Relaxed crystal structures

Li2SrSiSe4 (I-42m), relaxed in r2SCAN+rVV10:
{"group": "I-42m", "cell": {"a": 6.829, "c": 7.998}, "sites": [["Li", "4d", 0, 0.5, 0.25], ["Sr", "2a", 0, 0, 0], ["Si", "2b", 0, 0, 0.5], ["Se", "8i", 0.1938, 0.1938, 0.3387]]}

CdBe2Se3 (Cc), relaxed in r2SCAN+rVV10:
{"group": "Cc", "cell": {"a": 6.657, "b": 11.657, "c": 6.581, "beta": 108.1}, "sites": [["Cd", "4a", 0, 0.087, 0], ["Be", "4a", -0.0012, 0.4159, 0.9888], ["Be", "4a", 0.4921, 0.2414, 0.9866], ["Se", "4a", 0.3455, 0.3929, 0.086], ["Se", "4a", 0.3511, 0.2273, 0.6233], ["Se", "4a", 0.4118, 0.0792, 0.1281]]}
